Relaxed surfaces of BiPbAlMn2O8 (Cm)

Miller indices refer to the conventional cell with roughly a = 11.9 Å, b = 5.8 Å, c = 5.0 Å, beta = 109.9°. A slab's termination, or an adsorbate's site, needn't be the most stable one. Unless it was free, the lattice is the bulk crystal's, which may come from another functional.

A (100) slab (4 Al, 4 Bi, 8 Mn, 32 O and 4 Pb atoms), relaxed in r2SCAN+rVV10+U with the first 20 atoms held:
52
Lattice="5.7916 0 0 0 9.9745 0 0 0 24.5873" pbc="T T F"
O 0 2.523 10.383
O 0 7.51 10.383
O 2.896 2.819 10.481
O 1.293 4.948 10.451
O 4.498 4.948 10.451
O 2.896 7.806 10.481
O 1.293 9.935 10.451
O 4.498 9.935 10.451
Pb 2.896 0.88 11.723
Pb 2.896 5.868 11.723
Bi 0 3.873 12.864
Bi 0 8.86 12.864
O 0 1.978 13.955
O 1.557 4.702 14.04
O 4.235 4.702 14.04
O 0 6.966 13.955
O 1.557 9.69 14.04
O 4.235 9.69 14.04
O 2.896 2.189 14.092
O 2.896 7.176 14.092
Bi 2.896 0.945 7.367
Bi 2.896 5.932 7.367
O 2.896 4.044 8.322
O 2.896 9.032 8.322
O 1.342 1.753 8.425
O 4.449 1.753 8.425
O 0 4.221 8.447
O 1.342 6.74 8.425
O 4.449 6.74 8.425
O 0 9.209 8.447
Al 0 0.855 9.438
Al 0 5.842 9.438
Mn 1.434 3.413 9.45
Mn 4.358 3.413 9.45
Mn 1.434 8.4 9.45
Mn 4.358 8.4 9.45
Mn 1.452 1.353 15.09
Mn 4.339 1.353 15.09
Al 2.896 3.814 15.087
Mn 1.452 6.34 15.09
Mn 4.339 6.34 15.09
Al 2.896 8.801 15.087
O 2.896 0.491 16.001
O 1.559 2.931 16.043
O 4.232 2.931 16.043
O 2.896 5.478 16.001
O 1.559 7.919 16.043
O 4.232 7.919 16.043
O 0 0.72 16.123
O 0 5.707 16.123
Pb 0 3.755 17.315
Pb 0 8.743 17.315

A (010) slab (8 Al, 8 Bi, 16 Mn, 64 O and 8 Pb atoms), relaxed in r2SCAN+rVV10+U:
104
Lattice="9.9745 0 0 -4.0931 11.2682 0 0 0 26.0436" pbc="T T F"
O -1.137 4.973 7.206
O 3.851 4.975 7.206
O 1.853 6.697 7.224
O 6.841 6.697 7.224
Mn 0.399 5.694 7.507
Mn 5.387 5.696 7.508
Pb -0.003 1.771 8.341
Pb 4.987 1.775 8.343
Al -2.103 5.868 8.553
Al 2.884 5.869 8.553
O 1.833 0.736 8.65
O 6.824 0.743 8.653
O -0.424 6.83 8.733
O 4.564 6.831 8.734
Bi 1.043 8.903 8.673
Bi 6.033 8.904 8.674
O 1.329 4.795 8.792
O 6.315 4.795 8.792
O -0.905 9.635 9.069
O 4.086 9.641 9.066
O 1.927 7.021 9.837
O 6.916 7.019 9.838
O -1.192 4.894 9.999
O 3.794 4.896 10
Mn -1.576 11.071 10.049
Mn 3.412 11.073 10.049
O 4.109 0.837 10.086
O 9.096 0.84 10.089
Mn 0.446 5.858 10.22
Mn 5.434 5.859 10.221
O -3.215 10.043 10.349
O 1.773 10.043 10.346
O 1.628 0.926 11.481
O 6.615 0.926 11.482
Bi 2.978 3.591 11.456
Bi 7.965 3.59 11.456
Al 0.88 11.262 11.537
Al 5.867 11.263 11.539
O 1.139 4.742 11.557
O 6.127 4.744 11.557
O -0.077 6.887 11.628
O 4.912 6.889 11.629
Pb -2.061 8.117 11.686
Pb 2.926 8.118 11.685
O -0.741 10.302 11.681
O 4.246 10.302 11.681
O 4.037 1.15 12.701
O 9.023 1.151 12.702
Mn 2.526 0.144 12.95
Mn 7.512 0.143 12.95
O -1.185 4.698 13.047
O 3.802 4.701 13.045
O -3.232 10.335 12.998
O 1.756 10.332 12.997
Mn 0.478 5.777 13.093
Mn 5.466 5.778 13.094
O 1.989 6.785 13.341
O 6.978 6.785 13.343
O 1.972 1.255 14.415
O 6.957 1.253 14.415
Pb -0.014 2.484 14.359
Pb 4.973 2.483 14.358
O 1.306 4.668 14.363
O 6.293 4.668 14.363
Al 2.927 5.629 14.505
Al 7.914 5.628 14.506
O -0.907 10.378 14.487
O 4.079 10.377 14.487
O -0.419 6.56 14.562
O 4.569 6.561 14.562
Bi 0.931 9.224 14.587
Bi 5.919 9.225 14.588
O -1.168 4.409 15.698
O 3.819 4.409 15.695
Mn 2.493 0.225 15.823
Mn 7.48 0.224 15.824
Mn 0.471 5.439 15.995
Mn 5.458 5.437 15.995
O 2.062 6.474 15.955
O 7.049 6.471 15.958
O -3.24 10.53 16.044
O 1.748 10.528 16.044
O 3.975 1.385 16.206
O 8.961 1.386 16.206
O 1.145 4.006 16.978
O 6.129 4.001 16.975
O 1.623 1.197 17.31
O 6.61 1.196 17.31
O -0.719 10.429 17.251
O 4.269 10.429 17.252
Bi 3.093 3.27 17.37
Bi 8.077 3.269 17.371
O -0.21 6.378 17.391
O 4.774 6.37 17.393
Al -0.057 0.235 17.49
Al 4.93 0.234 17.49
Pb -2.047 7.409 17.7
Pb 2.937 7.405 17.702
Mn 2.446 0.061 18.536
Mn 7.433 0.06 18.537
O 3.9 1.063 18.82
O 8.887 1.063 18.82
O -3.183 10.609 18.837
O 1.804 10.607 18.837

A (201) slab (4 Al, 4 Bi, 8 Mn, 32 O and 4 Pb atoms), relaxed in r2SCAN+rVV10+U with the first 18 atoms held:
52
Lattice="5.7916 0 0 -2.8958 9.0121 0 0 0 27.6211" pbc="T T F"
O 1.557 3.962 12.117
O 4.235 3.962 12.117
Al 2.896 2.621 12.364
O 1.602 1.278 12.587
O 4.189 1.278 12.587
O 0 5.781 13.466
O 2.896 5.86 13.704
Bi 0 7.942 13.799
Mn -1.448 4.597 13.952
Mn 1.448 4.597 13.952
O 2.896 3.32 14.136
Pb 0 1.2 14.155
O 0 3.49 14.398
O -1.557 7.855 15.235
O 1.557 7.855 15.235
Al 2.896 6.514 15.481
O -1.602 5.171 15.705
O 1.602 5.171 15.705
O 2.896 7.038 7.304
O 0 7.077 7.494
Bi 0 0.111 7.681
O 0 4.65 7.808
Mn -1.44 5.82 7.827
Mn 1.44 5.82 7.827
O 2.896 4.699 7.924
O 1.538 0 9.041
O 4.254 0 9.041
Al 0 7.74 9.259
O -1.283 6.338 9.535
O 1.283 6.338 9.535
O 0 1.842 10.363
O 2.896 1.936 10.579
Bi 0 3.984 10.656
Mn 1.457 0.691 10.852
Mn 4.334 0.691 10.852
O 0 8.41 11.039
Pb 2.896 6.304 11.15
O 2.896 8.586 11.328
O 2.896 0.67 16.417
O 0 0.781 16.636
Bi 2.896 2.884 16.766
Mn -1.462 8.577 17.007
Mn 1.462 8.577 17.007
O 2.896 7.321 17.257
Pb 0 4.971 17.419
O 0 7.537 17.657
O 1.272 2.969 18.095
O 4.52 2.969 18.095
Al 0 1.682 18.233
O 1.311 0.387 18.698
O 4.481 0.387 18.698
Pb 0 8.434 19.81

A (31-1) slab (8 Al, 8 Bi, 16 Mn, 64 O and 8 Pb atoms), relaxed in r2SCAN+rVV10+U with the first 44 atoms held:
104
Lattice="6.984 0 0 0.6029 15.274 0 0 0 26.0201" pbc="T T F"
Mn 5.376 0.583 10.711
Mn 5.678 8.22 10.711
O 3.895 1.797 11.048
O 6.365 2.217 11.043
O 4.196 9.434 11.048
O 6.667 9.854 11.043
Pb 0.972 5.424 11.314
Pb 1.273 13.061 11.314
Al 4.906 3.355 11.496
Al 5.207 10.992 11.496
Bi 1.952 1.234 11.681
Bi 2.253 8.871 11.681
O 3.434 4.472 11.911
O 3.735 12.109 11.911
O 5.878 4.891 11.969
O 6.179 12.528 11.969
Mn 4.477 6.071 12.236
Mn 4.779 13.708 12.236
O 5.67 7.505 12.446
O 5.972 15.142 12.446
O 2.905 7.124 12.688
O 3.207 14.761 12.688
O 4.805 2.971 13.332
O 5.107 10.608 13.332
O 2.034 2.469 13.484
O 2.335 10.106 13.484
Mn 3.276 3.922 13.762
Mn 3.578 11.559 13.762
O 1.795 5.136 14.099
O 4.265 5.557 14.094
O 2.096 12.773 14.099
O 4.567 13.194 14.094
Pb 5.554 1.126 14.365
Pb 5.856 8.763 14.365
Al 2.806 6.695 14.547
Al 3.107 14.332 14.547
Bi 6.836 4.574 14.733
Bi 7.137 12.211 14.733
O 1.033 0.175 14.962
O 3.476 0.593 15.021
O 1.334 7.812 14.962
O 3.778 8.23 15.021
Mn 2.076 1.774 15.287
Mn 2.377 9.411 15.287
O 6.775 3.521 7.477
O 7.075 11.157 7.477
O 2.635 4.084 7.564
O 2.935 11.721 7.564
Pb 3.153 2.031 8.045
Mn 1.017 4.871 7.963
O 6.583 6.156 7.952
Pb 3.453 9.667 8.042
Mn 1.318 12.508 7.963
O 6.884 13.793 7.952
Bi 4.436 5.556 8.503
O 1.973 6.414 8.475
Bi 4.737 13.193 8.503
O 2.274 14.051 8.475
Al 0.538 7.533 8.7
Al 0.839 15.17 8.7
O 1.078 1.511 8.76
O 1.38 9.148 8.759
O 5.624 1.058 8.857
O 5.925 8.694 8.857
Mn 6.604 2.711 9.1
Mn 6.905 10.348 9.1
O 4.973 3.751 9.559
O 0.844 4.052 9.558
O 5.274 11.388 9.559
O 1.144 11.689 9.557
O 4.489 6.715 10.415
O 4.79 14.353 10.415
O 0.29 7.331 10.459
O 0.592 14.968 10.459
O 3.246 3.241 15.543
O 3.548 10.878 15.543
O 0.526 2.79 15.655
O 0.827 10.427 15.655
O 6.868 5.95 16.29
O 7.169 13.587 16.29
O 2.812 6.325 16.478
O 3.113 13.963 16.478
Mn 1.085 7.239 16.864
Mn 1.387 14.876 16.864
O 6.282 0.786 17.227
O 1.769 1.268 17.151
O 6.583 8.423 17.227
O 2.07 8.905 17.151
Al 0.155 2.406 17.377
Al 0.456 10.043 17.377
Bi 4.127 0.116 17.511
Bi 4.429 7.753 17.511
O 5.693 3.526 17.605
Pb 3.29 4.31 17.627
O 5.994 11.163 17.605
Pb 3.591 11.947 17.627
Mn 6.691 5.053 18.201
Mn 6.992 12.69 18.201
O 1.033 3.685 18.313
O 1.334 11.322 18.312
O 4.992 5.971 18.395
O 5.293 13.608 18.395
O 0.968 6.446 18.481
O 1.269 14.083 18.481
